Relaxed crystal structures

Y3Ag (Pnma), relaxed in r2SCAN+rVV10:
{"group": "Pnma", "cell": {"a": 6.948, "b": 9.837, "c": 6.71}, "sites": [["Y", "4c", 0.01, 0.25, 0.1151], ["Y", "8d", 0.2009, 0.0541, 0.7004], ["Ag", "4c", 0.4256, 0.25, 0.9648]]}

Y3Ag (Pnma), relaxed in rev-vdW-DF2:
{"group": "Pnma", "cell": {"a": 6.883, "b": 9.789, "c": 6.69}, "sites": [["Y", "4c", 0.0025, 0.25, 0.1125], ["Y", "8d", 0.1999, 0.0496, 0.6976], ["Ag", "4c", 0.421, 0.25, 0.962]]}

YAg (Pm-3m), relaxed in r2SCAN+rVV10:
{"group": "Pm-3m", "cell": {"a": 3.607}, "sites": [["Y", "1a", 0, 0, 0], ["Ag", "1b", 0.5, 0.5, 0.5]]}
